Relaxed structures from a DFT study of AlCl3 adsorbed on amorphous HfO2 with 6.7 F per nm²

They can include metastable forms and reference structures, such as a clean host or a free molecule. Learned potentials proposed many of the starting structures, and made any amorphous part.

A slab (AlCl3F8H6Hf28O55), relaxed in r2SCAN+rVV10 with the first 49 atoms held:
101
Lattice="11.0452 0 0 -0.3012 10.8186 0 0 0 34" pbc="T T F"
H 3.936 6.808 5
O 4.146 7.473 5.655
H 0.503 1.544 6.021
H 2.618 3.776 6.006
O 1.034 0.885 6.479
O 1.971 3.436 6.627
H 6.892 8.544 6.691
O 1.544 9.102 6.869
O 9.528 8.735 7.066
Hf 3.057 7.979 7.209
H 4.377 10.627 7.22
O 2.018 6.307 7.3
O 4.565 9.685 7.311
O 6.901 8.257 7.61
Hf -0.088 9.996 7.559
O 10.165 4.413 7.75
Hf 2.333 1.742 7.914
O 4.261 1.958 7.916
Hf 1.026 4.792 7.981
H 6.879 6.044 7.958
O 9.872 0.572 8.287
O 6.962 5.309 8.578
O 7.571 2.533 8.751
Hf 8.725 8.243 8.782
O 1.72 0.124 8.932
Hf 5.617 9.168 9.042
O 1.548 3.061 9.13
Hf 8.717 4.309 9.109
O 3.958 7.954 9.117
Hf 5.618 2.347 9.356
O 9.403 6.454 9.389
O 10.53 9.066 9.431
O 5.564 0.263 9.567
Hf 8.797 1.012 9.78
O 7.66 9.826 9.836
O 0.983 5.385 9.872
O 5.046 4.194 9.951
O 6.887 7.56 9.973
O 9.74 2.813 10.215
Hf 6.206 5.764 10.69
O 1.466 8.172 10.661
Hf 0.733 10.249 10.7
Hf -0.152 6.857 10.828
Hf 0.517 3.438 10.92
O 7.726 4.499 10.956
O 4.279 2.079 11.061
O 6.846 1.814 11.203
Hf 3.387 7.977 11.179
O 5.192 9.052 11.168
O 9.97 0.187 11.244
O 0.995 1.506 11.345
O 4.19 6.144 11.367
Hf 5.146 0.305 11.647
O 10.29 5.047 11.606
O 2.79 10.188 11.562
Hf 7.385 8.709 11.746
Hf 4.022 3.963 11.8
O 9.404 8.123 11.804
O 2.038 4.124 12.186
O 6.861 6.836 12.393
O 6.696 10.456 12.535
Hf 7.378 3.173 12.623
O 5.766 4.356 12.66
O 0.435 9.9 12.715
O 0.396 6.865 12.927
Hf 10.751 1.075 12.975
O -0.059 3.155 13.24
O 2.967 8.109 13.232
O 8.79 1.759 13.296
O 4.398 0.228 13.532
O 3.775 2.797 13.548
Hf 10.282 5.137 13.59
Hf 2.227 10.126 13.743
O 8.294 4.733 13.754
Hf 10.144 8.603 13.753
O 7.889 8.674 13.92
O 1.533 1.208 14.018
Hf 1.892 3.339 14.128
Hf 7.862 0.198 14.2
O 6.467 1.819 14.244
Hf 7.49 6.614 14.255
O 9.568 10.512 14.281
O 3.293 5.238 14.407
Hf 1.898 6.873 14.408
O 9.482 6.819 14.616
F 5.481 7.179 14.734
O 0.826 5.041 14.839
Hf 4.562 1.68 14.945
O 0.939 8.627 14.859
F 5.866 10.198 15.424
F 3.003 10.813 15.611
F 5.173 3.652 15.688
Hf 4.617 5.601 15.808
F 2.818 2.689 15.875
F 6.768 5.634 15.94
F 3.158 7.155 16.05
Cl 8.434 0.217 16.925
Al 6.097 10.32 17.14
Cl 5.195 1.217 17.606
F 4.173 5.321 17.626
Cl 5.817 8.491 18.086

A slab (AlCl3F8H6Hf28O55), relaxed in r2SCAN+rVV10 with the first 49 atoms held:
101
Lattice="11.0452 0 0 -0.3012 10.8186 0 0 0 34" pbc="T T F"
H 3.936 6.808 5
O 4.146 7.473 5.655
H 0.503 1.544 6.021
H 2.618 3.776 6.006
O 1.034 0.885 6.479
O 1.971 3.436 6.627
H 6.892 8.544 6.691
O 1.544 9.102 6.869
O 9.528 8.735 7.066
Hf 3.057 7.979 7.209
H 4.377 10.627 7.22
O 2.018 6.307 7.3
O 4.565 9.685 7.311
O 6.901 8.257 7.61
Hf -0.088 9.996 7.559
O 10.165 4.413 7.75
Hf 2.333 1.742 7.914
O 4.261 1.958 7.916
Hf 1.026 4.792 7.981
H 6.879 6.044 7.958
O 9.872 0.572 8.287
O 6.962 5.309 8.578
O 7.571 2.533 8.751
Hf 8.725 8.243 8.782
O 1.72 0.124 8.932
Hf 5.617 9.168 9.042
O 1.548 3.061 9.13
Hf 8.717 4.309 9.109
O 3.958 7.954 9.117
Hf 5.618 2.347 9.356
O 9.403 6.454 9.389
O 10.53 9.066 9.431
O 5.564 0.263 9.567
Hf 8.797 1.012 9.78
O 7.66 9.826 9.836
O 0.983 5.385 9.872
O 5.046 4.194 9.951
O 6.887 7.56 9.973
O 9.74 2.813 10.215
Hf 6.206 5.764 10.69
O 1.466 8.172 10.661
Hf 0.733 10.249 10.7
Hf -0.152 6.857 10.828
Hf 0.517 3.438 10.92
O 7.726 4.499 10.956
O 4.279 2.079 11.061
O 6.846 1.814 11.203
Hf 3.387 7.977 11.179
O 5.192 9.052 11.168
O 10.039 0.195 11.201
O 1.063 1.52 11.443
O 4.19 6.144 11.354
O 10.298 5.038 11.61
O 2.795 10.178 11.576
Hf 5.162 0.31 11.654
Hf 4.049 3.953 11.812
O 9.384 8.128 11.79
Hf 7.366 8.697 11.769
O 2.076 4.169 12.172
O 6.83 6.824 12.398
O 6.682 10.467 12.54
Hf 7.439 3.196 12.566
O 5.774 4.348 12.637
O 0.439 9.896 12.706
O 0.361 6.89 12.933
Hf 10.752 1.087 12.98
O 8.833 1.735 13.129
O 2.972 8.109 13.235
O 0.055 3.185 13.257
O 4.401 0.179 13.57
Hf 10.26 5.157 13.604
O 3.718 2.732 13.747
O 8.306 4.728 13.704
Hf 10.099 8.567 13.747
Hf 2.234 10.021 13.707
O 7.844 8.674 13.899
O 6.541 1.968 14.022
Hf 7.885 0.23 14.174
Hf 1.958 3.621 14.177
Hf 7.383 6.543 14.27
O 9.545 10.486 14.278
O 1.327 0.954 14.389
O 3.275 5.254 14.393
Hf 1.909 6.896 14.473
O 9.404 6.813 14.614
O 0.937 8.652 14.84
Hf 4.86 1.619 14.937
O 0.79 5.181 14.88
F 5.493 7.123 14.863
F 6.599 5.158 15.609
F 6.528 0.161 15.682
Cl 9.865 2.276 15.992
Al 0.771 1.259 16.066
F 1.791 2.706 16.123
F 4.9 3.342 16.081
Hf 4.534 5.524 16.116
F 3.128 7.18 16.074
Cl 3.208 10.742 16.239
F 3.146 4.804 17.205
F 5.336 6.465 17.561
Cl 0.239 10.694 17.606
